Relaxed structures from a DFT study of a free-standing (100) film of 4 cation layers cut from monoclinic (P21/c) Hf0.5Zr0.5O2; Hf and Zr in alternate planes, bare

They can include metastable forms, forms that only their symmetry keeps from distorting, and reference structures, such as a clean host or a free molecule. Many lattices were held, and may come from another functional. Learned potentials proposed many of the starting structures, and made any amorphous part.

A film (4 Hf, 16 O and 4 Zr atoms), relaxed in r2SCAN+rVV10:
24
Lattice="5.2088 0 0 0 5.2685 0 0 0 23.3" pbc="T T F"
O 0.911 1.24 7.029
O 1.639 3.866 7.018
Zr 2.234 0.2 8.005
Hf 0.36 2.833 8.099
O 3.86 1.512 8.808
O 3.983 4.118 8.804
O 1.359 1.655 9.492
O 1.28 4.272 9.489
Zr 4.948 0.284 10.25
Hf 2.881 2.923 10.249
O 4.396 2.078 11.278
O 3.42 4.701 11.261
O 0.815 0.245 12.04
O 1.791 2.869 12.021
Hf 0.277 2.024 13.051
Zr 2.344 4.662 13.05
O 3.885 0.675 13.811
O 3.964 3.291 13.808
O 1.379 0.828 14.496
O 1.256 3.434 14.492
Hf 2.965 2.113 15.201
Zr 4.839 4.747 15.295
O 4.244 1.081 16.282
O 3.515 3.708 16.27

A film (4 Hf, 16 O and 4 Zr atoms), relaxed in r2SCAN+rVV10:
24
Lattice="5.2088 0 0 0 5.2685 0 0 0 23.3" pbc="T T F"
O 0.911 1.279 7.008
O 1.64 3.905 6.996
Zr 2.234 0.24 7.983
Hf 0.361 2.873 8.077
O 3.861 1.553 8.787
O 3.984 4.159 8.783
O 1.36 1.694 9.469
O 1.282 4.31 9.467
Zr 4.948 0.323 10.228
Hf 2.883 2.962 10.227
O 3.421 4.737 11.242
O 4.397 2.116 11.258
O 0.821 0.279 12.013
O 1.789 2.903 11.998
Hf 0.275 2.039 13.033
Zr 2.346 4.674 13.033
O 3.877 0.762 13.778
O 3.977 3.377 13.785
O 1.283 0.781 14.495
O 1.362 3.386 14.499
Hf 2.963 2.027 15.183
Zr 4.841 4.659 15.287
O 3.622 0.535 16.292
O 4.137 3.159 16.304

A film (4 Hf, 16 O and 4 Zr atoms), relaxed in r2SCAN+rVV10:
24
Lattice="5.2088 0 0 0 5.2685 0 0 0 23.3" pbc="T T F"
O 1.532 1.868 6.978
O 0.998 4.494 6.991
Zr 2.226 0.362 7.995
Hf 0.349 2.994 8.097
O 3.958 1.635 8.781
O 3.876 4.239 8.785
O 1.364 1.641 9.494
O 1.262 4.256 9.502
Zr 4.941 0.345 10.247
Hf 2.871 2.981 10.245
O 4.386 2.119 11.28
O 3.416 4.741 11.268
O 0.811 0.282 12.033
O 1.781 2.904 12.019
Hf 0.267 2.043 13.055
Zr 2.336 4.679 13.053
O 3.867 0.768 13.798
O 3.968 3.382 13.805
O 1.272 0.785 14.515
O 1.353 3.39 14.519
Hf 2.954 2.032 15.203
Zr 4.831 4.664 15.305
O 3.608 0.536 16.311
O 4.132 3.161 16.322
